Relaxed surfaces of Mg3Ag2Cd3 (P-62m)

Miller indices refer to the conventional cell with roughly a = 7.5 Å, c = 3.4 Å. A slab's termination, or an adsorbate's site, needn't be the most stable one. Unless it was free, the lattice is the bulk crystal's, which may come from another functional.

A (11-21) slab with OH added as an adsorbate (8 Ag, 12 Cd, 1 H, 12 Mg and 1 O atoms), relaxed in RPBE with the first 16 atoms held:
34
Lattice="8.3789 0 0 -2.103 8.1107 0 0 0 23.4024" pbc="T T F"
Ag 5.683 3.639 6.027
Ag 2.096 6.414 6.027
Mg 4.321 1.107 6.199
Mg -0.013 4.46 6.199
Cd 7.571 1.401 6.345
Cd -0.544 7.68 6.345
Mg 4.928 6.369 6.675
Cd 2.902 3.75 6.96
Ag 6.971 5.4 8.497
Ag 3.477 8.104 8.497
Mg 5.633 2.862 8.732
Mg 1.357 6.171 8.732
Cd 2.9 1.226 9.091
Cd 0.459 3.115 9.091
Mg 6.241 8.066 9.302
Cd 4.291 5.546 9.858
Ag 6.893 1.741 11.081
Mg 7.013 4.617 11.204
Ag 0.003 7.134 11.19
Mg 2.684 7.944 11.285
Cd 1.824 4.831 11.541
Cd 4.217 2.975 11.559
Mg 1.373 1.734 11.723
Cd 5.676 7.276 12.235
Ag -0.322 3.276 13.43
Ag 3.284 0.659 13.703
Mg 5.828 1.773 14.01
Mg 0.301 6.04 14.099
Cd 5.591 4.816 14.179
Mg 2.602 3.523 14.322
Cd 3.465 6.922 14.279
Cd 0.538 0.72 14.643
O 1.577 4.976 15.308
H 1.53 5.033 16.277

A (11-21) slab with OH added as an adsorbate (8 Ag, 12 Cd, 1 H, 12 Mg and 1 O atoms), relaxed in RPBE with the first 16 atoms held:
34
Lattice="8.3789 0 0 -2.103 8.1107 0 0 0 23.4024" pbc="T T F"
Ag 5.683 3.639 6.027
Ag 2.096 6.414 6.027
Mg 4.321 1.107 6.199
Mg -0.013 4.46 6.199
Cd 7.571 1.401 6.345
Cd -0.544 7.68 6.345
Mg 4.928 6.369 6.675
Cd 2.902 3.75 6.96
Ag 6.971 5.4 8.497
Ag 3.477 8.104 8.497
Mg 5.633 2.862 8.732
Mg 1.357 6.171 8.732
Cd 2.9 1.226 9.091
Cd 0.459 3.115 9.091
Mg 6.241 8.066 9.302
Cd 4.291 5.546 9.858
Ag 6.942 1.753 11.048
Ag -0.045 7.16 11.048
Mg 7.047 4.599 11.234
Mg 2.683 7.975 11.234
Cd 4.261 3.007 11.643
Cd 1.841 4.879 11.643
Mg 1.369 1.77 11.746
Cd 5.672 7.33 12.365
Ag 3.405 0.779 13.682
Ag -0.1 3.491 13.682
Mg 6.111 1.679 13.836
Mg 0.092 6.337 13.836
Cd 5.802 4.853 14.184
Cd 3.242 6.834 14.184
Mg 2.633 3.403 14.416
Cd 0.668 0.863 14.688
O 3.644 4.709 15.484
H 3.695 4.775 16.451

A (11-21) slab with OH added as an adsorbate (8 Ag, 12 Cd, 1 H, 12 Mg and 1 O atoms), relaxed in RPBE with the first 16 atoms held:
34
Lattice="8.3789 0 0 -2.103 8.1107 0 0 0 23.4024" pbc="T T F"
Cd 0.699 0.904 6.131
Mg 2.721 3.516 6.606
Cd 5.594 4.735 6.656
Cd 3.18 6.604 6.656
Mg 6.125 1.608 7.014
Mg 0.019 6.332 7.014
Ag 3.434 0.743 7.21
Ag -0.143 3.511 7.21
Cd 5.682 7.344 8.497
Mg 1.357 1.753 9.053
Cd 4.291 3.024 9.264
Cd 1.85 4.913 9.264
Mg 7.024 4.66 9.623
Mg 2.747 7.968 9.623
Ag 6.971 1.79 9.858
Ag -0.017 7.198 9.858
Cd 4.359 5.661 10.853
Mg 0.095 0.037 11.697
Cd 2.957 1.315 11.813
Cd 0.559 3.142 11.901
Mg 1.525 6.278 12.117
Ag 5.666 0.342 12.199
Mg 5.626 3.164 12.158
Ag -1.161 5.491 12.313
Ag 4.794 6.283 13.712
Cd 2.675 4.466 14.393
Mg 2.322 7.813 14.704
Cd 7.299 0.887 14.84
Ag 4.808 2.485 14.775
Mg -0.827 3.815 14.753
Mg -0.885 6.934 14.831
Cd 1.89 1.685 14.896
O -0.714 5.343 15.994
H -0.337 5.315 16.883

A (11-21) slab (8 Ag, 12 Cd and 12 Mg atoms), relaxed in RPBE with the first 16 atoms held:
32
Lattice="8.3789 0 0 -2.103 8.1107 0 0 0 23.4024" pbc="T T F"
Ag 5.683 3.639 6.027
Ag 2.096 6.414 6.027
Mg 4.321 1.107 6.199
Mg -0.013 4.46 6.199
Cd 7.571 1.401 6.345
Cd -0.544 7.68 6.345
Mg 4.928 6.369 6.675
Cd 2.902 3.75 6.96
Ag 6.971 5.4 8.497
Ag 3.477 8.104 8.497
Mg 5.633 2.862 8.732
Mg 1.357 6.171 8.732
Cd 2.9 1.226 9.091
Cd 0.459 3.115 9.091
Mg 6.241 8.066 9.302
Cd 4.291 5.546 9.858
Ag 6.936 1.754 11.082
Ag -0.042 7.154 11.08
Mg 7.007 4.605 11.252
Mg 2.695 7.944 11.256
Cd 4.231 2.952 11.545
Cd 1.795 4.836 11.538
Mg 1.352 1.741 11.765
Cd 5.672 7.327 12.391
Ag 3.387 0.701 13.692
Ag -0.18 3.455 13.678
Mg 6.055 1.592 13.883
Mg 0.035 6.256 13.88
Cd 5.565 4.723 14.196
Cd 3.173 6.586 14.205
Mg 2.674 3.479 14.257
Cd 0.674 0.875 14.734
